Relaxed crystal structures

Sn2NbTe6 (P63/mmc), relaxed in r2SCAN+rVV10:
{"group": "P6_3/mmc", "cell": {"a": 3.969, "c": 40.867}, "sites": [["Sn", "4f", "1/3", "2/3", 0.085], ["Nb", "2c", "1/3", "2/3", 0.25], ["Te", "4e", 0, 0, 0.1291], ["Te", "4f", "1/3", "2/3", 0.5407], ["Te", "4f", "1/3", "2/3", 0.7074]]}

Sn2NbTe6 (P2/m), relaxed in r2SCAN+rVV10:
{"group": "P2/m", "cell": {"a": 13.997, "b": 6.456, "c": 6.358, "beta": 100.77}, "sites": [["Nb", "2i", 0, 0.2493, 0], ["Te", "2m", 0.1627, 0, 0.1836], ["Te", "2m", 0.0775, 0, 0.6977], ["Te", "2n", 0.1605, 0.5, 0.9509], ["Te", "2n", 0.0809, 0.5, 0.3627], ["Sn", "2m", 0.4056, 0, 0.206], ["Sn", "2n", 0.3759, 0.5, 0.6781], ["Te", "2m", 0.3792, 0, 0.6941], ["Te", "2n", 0.4116, 0.5, 0.2108]]}

Sn2NbTe6 (P1), relaxed in r2SCAN+rVV10:
{"group": "P1", "cell": {"a": 6.415, "b": 6.412, "c": 13.379, "alpha": 84.15, "beta": 83.77, "gamma": 90.35}, "sites": [["Te", "1a", 0.144, 0.328, 0], ["Te", "1a", 0.6933, 0.151, 0.0001], ["Te", "1a", 0.8602, 0.6937, 0.0003], ["Te", "1a", 0.3279, 0.8608, 0.0006], ["Nb", "1a", 0.9743, 0.9772, 0.147], ["Te", "1a", 0.2895, 0.1058, 0.2585], ["Te", "1a", 0.8019, 0.2901, 0.2638], ["Te", "1a", 0.6145, 0.8011, 0.2657], ["Te", "1a", 0.1057, 0.6177, 0.2614], ["Nb", "1a", 0.9315, 0.9313, 0.3796], ["Te", "1a", 0.1449, 0.1431, 0.531], ["Te", "1a", 0.6887, 0.6097, 0.5281], ["Sn", "1a", 0.6092, 0.1317, 0.5148], ["Sn", "1a", 0.1988, 0.624, 0.5128], ["Sn", "1a", 0.1626, 0.0421, 0.7999], ["Sn", "1a", 0.6817, 0.6045, 0.7574], ["Te", "1a", 0.6294, 0.0807, 0.728], ["Te", "1a", 0.1474, 0.5917, 0.7293]]}

Sn2NbTe6 (P2/m), relaxed in r2SCAN+rVV10:
{"group": "P2/m", "cell": {"a": 11.88, "b": 6.459, "c": 7.414, "beta": 90.96}, "sites": [["Nb", "2i", 0, 0.2466, 0], ["Te", "2m", 0.1972, 0, 0.0574], ["Te", "2m", -0.0737, 0, 0.3048], ["Te", "2n", 0.1569, 0.5, 0.8168], ["Te", "2n", 0.0797, 0.5, 0.2897], ["Sn", "2m", 0.3312, 0, 0.4237], ["Te", "2m", 0.5436, 0, 0.2274], ["Te", "2n", 0.344, 0.5, 0.4018], ["Sn", "2n", 0.5596, 0.5, 0.2099]]}

Sn2NbTe6 (P2), no spin, relaxed in r2SCAN+rVV10:
{"group": "P2", "cell": {"a": 13.754, "b": 6.547, "c": 6.335, "beta": 104.35}, "sites": [["Nb", "1a", 0, 0.245, 0], ["Nb", "1a", 0, 0.7448, 0], ["Te", "2e", 0.1652, -0.0035, 0.2043], ["Te", "2e", 0.0828, -0.0056, 0.7136], ["Te", "2e", 0.166, 0.4931, 0.9768], ["Te", "2e", 0.0825, 0.4955, 0.3754], ["Sn", "2e", 0.4008, 0.2092, 0.1966], ["Sn", "2e", 0.3674, 0.7137, 0.6791], ["Te", "2e", 0.3785, 0.2531, 0.6856], ["Te", "2e", 0.4145, 0.7522, 0.204]]}

Sn2NbTe6 (Pcc2), relaxed in r2SCAN+rVV10:
{"group": "Pcc2", "cell": {"a": 6.442, "b": 52.472, "c": 6.611}, "sites": [["Sn", "4e", 0.2244, 0.21, 0], ["Sn", "4e", 0.2411, 0.0894, 0.0185], ["Sn", "4e", 0.2521, 0.0314, 0.5231], ["Sn", "4e", 0.2604, 0.1532, 0.5144], ["Nb", "4e", 0, 0.437, 0.0246], ["Nb", "4e", 0.0011, 0.3116, 0.5245], ["Te", "4e", 0.1003, 0.2685, 0.273], ["Te", "4e", 0.1425, 0.3952, 0.2746], ["Te", "4e", 0.1454, 0.4786, 0.7746], ["Te", "4e", 0.1544, 0.3527, 0.775], ["Te", "4e", 0.247, 0.0897, 0.5655], ["Te", "4e", 0.2491, 0.153, 0.0543], ["Te", "4e", 0.2508, 0.0308, 0.0661], ["Te", "4e", 0.2519, 0.2095, 0.5511], ["Te", "4e", 0.3282, 0.291, 0.7752], ["Te", "4e", 0.3304, 0.4551, 0.2746], ["Te", "4e", 0.3308, 0.4188, 0.7746], ["Te", "4e", 0.3335, 0.3297, 0.2741]]}

Sn2NbTe6 (P1), relaxed in r2SCAN+rVV10:
{"group": "P1", "cell": {"a": 6.449, "b": 6.462, "c": 53.348, "alpha": 88.84, "beta": 89.73, "gamma": 90.35}, "sites": [["Te", "1a", 0.14, 0.32, 0], ["Te", "1a", 0.6944, 0.1432, 0.002], ["Te", "1a", 0.8578, 0.6701, 0.0019], ["Te", "1a", 0.3339, 0.8644, 0.0004], ["Te", "1a", 0.3479, 0.1438, 0.0654], ["Te", "1a", 0.8683, 0.3266, 0.0661], ["Te", "1a", 0.6823, 0.8452, 0.0661], ["Te", "1a", 0.1637, 0.6637, 0.0653], ["Te", "1a", 0.1661, 0.3169, 0.1291], ["Te", "1a", 0.6833, 0.132, 0.1292], ["Te", "1a", 0.8666, 0.6492, 0.1291], ["Te", "1a", 0.3482, 0.8343, 0.129], ["Te", "1a", 0.3285, 0.1089, 0.1949], ["Te", "1a", 0.8778, 0.2857, 0.1949], ["Te", "1a", 0.6986, 0.8349, 0.1949], ["Te", "1a", 0.1493, 0.6583, 0.1949], ["Te", "1a", 0.1638, 0.2991, 0.2606], ["Te", "1a", 0.674, 0.1129, 0.2606], ["Te", "1a", 0.8581, 0.6225, 0.2606], ["Te", "1a", 0.3478, 0.8088, 0.2606], ["Te", "1a", 0.3232, 0.0869, 0.3264], ["Te", "1a", 0.8722, 0.2634, 0.3263], ["Te", "1a", 0.6928, 0.8121, 0.3263], ["Te", "1a", 0.1439, 0.6358, 0.3263], ["Te", "1a", 0.1547, 0.2711, 0.3923], ["Te", "1a", 0.6722, 0.0867, 0.3918], ["Te", "1a", 0.8551, 0.604, 0.3919], ["Te", "1a", 0.3361, 0.7886, 0.3921], ["Te", "1a", 0.3329, 0.0766, 0.4559], ["Te", "1a", 0.8394, 0.259, 0.4554], ["Te", "1a", 0.6628, 0.7723, 0.4537], ["Te", "1a", 0.145, 0.591, 0.4558], ["Nb", "1a", 1.0115, 1.001, 0.0368], ["Nb", "1a", 1.017, 0.9889, 0.0975], ["Nb", "1a", 1.0149, 0.9782, 0.1579], ["Nb", "1a", 1.0121, 0.9657, 0.232], ["Nb", "1a", 1.0097, 0.956, 0.2892], ["Nb", "1a", 1.0061, 0.9429, 0.3632], ["Nb", "1a", 1.0013, 0.9321, 0.4237], ["Nb", "1a", 0.9907, 0.9206, 0.4818], ["Te", "1a", 0.1347, 0.2109, 0.5212], ["Te", "1a", 0.6901, 0.7413, 0.5213], ["Sn", "1a", 0.6735, 0.2186, 0.5238], ["Sn", "1a", 0.2286, 0.6801, 0.5199], ["Sn", "1a", 0.1857, 0.1828, 0.582], ["Sn", "1a", 0.6937, 0.6934, 0.5818], ["Te", "1a", 0.666, 0.2087, 0.5794], ["Te", "1a", 0.1806, 0.703, 0.5749], ["Te", "1a", 0.1766, 0.1851, 0.639], ["Te", "1a", 0.6774, 0.6868, 0.6389], ["Sn", "1a", 0.6971, 0.1626, 0.643], ["Sn", "1a", 0.1997, 0.6604, 0.6421], ["Sn", "1a", 0.2038, 0.142, 0.7018], ["Sn", "1a", 0.7025, 0.6404, 0.7017], ["Te", "1a", 0.6853, 0.1633, 0.699], ["Te", "1a", 0.1849, 0.6638, 0.6977], ["Te", "1a", 0.1934, 0.1387, 0.758], ["Te", "1a", 0.6936, 0.6394, 0.7581], ["Sn", "1a", 0.7114, 0.1159, 0.7619], ["Sn", "1a", 0.2112, 0.6152, 0.7617], ["Sn", "1a", 0.2213, 0.0916, 0.8222], ["Sn", "1a", 0.7229, 0.5875, 0.8221], ["Te", "1a", 0.7033, 0.1135, 0.8179], ["Te", "1a", 0.2025, 0.6135, 0.8175], ["Te", "1a", 0.2108, 0.0886, 0.8783], ["Te", "1a", 0.7118, 0.5828, 0.8785], ["Sn", "1a", 0.7221, 0.0556, 0.881], ["Sn", "1a", 0.2245, 0.5746, 0.8805], ["Sn", "1a", 0.2607, 0.0331, 0.9456], ["Sn", "1a", 0.7831, 0.6091, 0.9452], ["Te", "1a", 0.7276, 0.0624, 0.9357], ["Te", "1a", 0.2332, 0.5786, 0.9351]]}

Sn2NbTe6 (Pm), relaxed in r2SCAN+rVV10:
{"group": "Pm", "cell": {"a": 6.481, "b": 52.871, "c": 6.442, "beta": 89.71}, "sites": [["Te", "1a", 0.153, 0, 0.338], ["Te", "1a", 0.6636, 0, 0.1534], ["Te", "1a", 0.8496, 0, 0.6634], ["Te", "1a", 0.339, 0, 0.848], ["Nb", "2c", 0.0013, 0.0288, 0.0007], ["Te", "2c", 0.3147, 0.0663, 0.1367], ["Te", "2c", 0.8646, 0.0662, 0.3158], ["Te", "2c", 0.6876, 0.0663, 0.8647], ["Te", "2c", 0.1377, 0.0663, 0.6858], ["Nb", "2c", 0.001, 0.1035, 0.0008], ["Te", "2c", 0.1496, 0.1326, 0.3334], ["Te", "2c", 0.6674, 0.1325, 0.1501], ["Te", "2c", 0.8527, 0.1326, 0.6684], ["Te", "2c", 0.3333, 0.1327, 0.8509], ["Nb", "2c", 0.0003, 0.1646, 0.0013], ["Te", "2c", 0.33, 0.1964, 0.1489], ["Te", "2c", 0.8486, 0.1963, 0.3361], ["Te", "2c", 0.6673, 0.1963, 0.8513], ["Te", "2c", 0.1477, 0.1969, 0.6706], ["Nb", "2c", -0.0051, 0.2253, 0.0056], ["Te", "2c", 0.1829, 0.2592, 0.3417], ["Te", "2c", 0.689, 0.2622, 0.1254], ["Te", "2c", 0.8589, 0.2617, 0.6846], ["Sn", "2c", 0.3472, 0.2586, 0.8345], ["Sn", "2c", 0.2723, 0.3169, 0.3283], ["Sn", "2c", 0.8396, 0.3182, 0.8182], ["Te", "2c", 0.8248, 0.3251, 0.356], ["Te", "2c", 0.3148, 0.3146, 0.8378], ["Te", "2c", 0.3328, 0.3799, 0.3555], ["Te", "2c", 0.827, 0.3805, 0.8648], ["Sn", "2c", 0.8582, 0.3806, 0.3743], ["Sn", "2c", 0.362, 0.3813, 0.8825], ["Sn", "2c", 0.3546, 0.4393, 0.3722], ["Sn", "2c", 0.8503, 0.4396, 0.876], ["Te", "2c", 0.8248, 0.4414, 0.3593], ["Te", "2c", 0.3285, 0.4391, 0.8601], ["Te", "1b", 0.3265, 0.5, 0.3562], ["Te", "1b", 0.8244, 0.5, 0.861], ["Sn", "1b", 0.851, 0.5, 0.3711], ["Sn", "1b", 0.3602, 0.5, 0.8857]]}

Sn2NbTe6 (P2), relaxed in r2SCAN+rVV10:
{"group": "P2", "cell": {"a": 13.753, "b": 6.547, "c": 6.335, "beta": 104.34}, "sites": [["Sn", "2e", 0.3674, 0.5625, 0.6758], ["Sn", "2e", 0.4008, 0.0581, 0.1967], ["Nb", "1a", 0, 0.094, 0], ["Nb", "1a", 0, 0.5938, 0], ["Te", "2e", 0.0825, 0.3445, 0.3754], ["Te", "2e", 0.0828, 0.8434, 0.7136], ["Te", "2e", 0.1652, 0.8455, 0.2041], ["Te", "2e", 0.166, 0.3421, 0.9767], ["Te", "2e", 0.3785, 0.102, 0.6848], ["Te", "2e", 0.4145, 0.6011, 0.2035]]}

Sn2NbTe6 (Pc), relaxed in r2SCAN+rVV10:
{"group": "Pc", "cell": {"a": 6.448, "b": 52.463, "c": 6.603, "beta": 90.7}, "sites": [["Sn", "2a", 0.285, 0.2097, 0], ["Sn", "2a", 0.7964, 0.21, 0.4983], ["Sn", "2a", 0.2852, 0.0892, 0.0148], ["Sn", "2a", 0.7853, 0.0894, 0.5148], ["Sn", "2a", 0.2829, 0.0316, 0.519], ["Sn", "2a", 0.7831, 0.0314, 0.0189], ["Sn", "2a", 0.2871, 0.1537, 0.5133], ["Sn", "2a", 0.7786, 0.1533, 0.0119], ["Nb", "2a", 0.0013, 0.437, 0.0173], ["Nb", "2a", 0.0013, 0.4369, 0.5173], ["Nb", "2a", 0.0022, 0.3116, 0.5171], ["Nb", "2a", 1.0001, 0.3115, 0.0173], ["Te", "2a", 0.1006, 0.2685, 0.267], ["Te", "2a", 0.9016, 0.2685, 0.7643], ["Te", "2a", 0.1438, 0.3951, 0.2688], ["Te", "2a", 0.8588, 0.3951, 0.7658], ["Te", "2a", 0.1466, 0.4786, 0.7688], ["Te", "2a", 0.8559, 0.4786, 0.2657], ["Te", "2a", 0.1557, 0.3527, 0.7697], ["Te", "2a", 0.8468, 0.3527, 0.2657], ["Te", "2a", 0.267, 0.0899, 0.5593], ["Te", "2a", 0.7656, 0.0898, 0.0592], ["Te", "2a", 0.2647, 0.1529, 0.0508], ["Te", "2a", 0.772, 0.1529, 0.5504], ["Te", "2a", 0.2663, 0.0308, 0.0596], ["Te", "2a", 0.7667, 0.0308, 0.5596], ["Te", "2a", 0.2774, 0.21, 0.5488], ["Te", "2a", 0.7608, 0.2096, 0.047], ["Te", "2a", 0.3291, 0.291, 0.7698], ["Te", "2a", 0.6731, 0.291, 0.2659], ["Te", "2a", 0.3317, 0.4551, 0.2701], ["Te", "2a", 0.6709, 0.4551, 0.7645], ["Te", "2a", 0.3321, 0.4188, 0.77], ["Te", "2a", 0.6705, 0.4188, 0.2645], ["Te", "2a", 0.3347, 0.3297, 0.2694], ["Te", "2a", 0.6675, 0.3297, 0.7641]]}

Sn2NbTe6 (P-1), relaxed in r2SCAN+rVV10:
{"group": "P-1", "cell": {"a": 6.471, "b": 6.53, "c": 26.495, "alpha": 86.23, "beta": 93.86, "gamma": 88.9}, "sites": [["Sn", "2i", 0.2012, 0.3716, 0.1762], ["Sn", "2i", 0.1797, 0.9012, 0.0588], ["Sn", "2i", 0.287, 0.1253, 0.8248], ["Sn", "2i", 0.3266, 0.5957, 0.9426], ["Nb", "2i", -0.0353, 0.2849, 0.3755], ["Nb", "2i", -0.0345, 0.785, 0.3755], ["Te", "2i", 0.156, 0.4392, 0.711], ["Te", "2i", 0.1812, 0.8329, 0.1691], ["Te", "2i", 0.1437, 0.3589, 0.0661], ["Te", "2i", 0.1626, 0.985, 0.5417], ["Te", "2i", 0.0379, 0.058, 0.2891], ["Te", "2i", 0.1392, 0.509, 0.4584], ["Te", "2i", 0.3753, 0.9513, 0.6655], ["Te", "2i", 0.3587, 0.4704, 0.5888], ["Te", "2i", 0.3088, 0.021, 0.4112], ["Te", "2i", 0.2827, 0.5427, 0.3346], ["Te", "2i", 0.3501, 0.1391, 0.9353], ["Te", "2i", 0.3281, 0.6643, 0.8324]]}
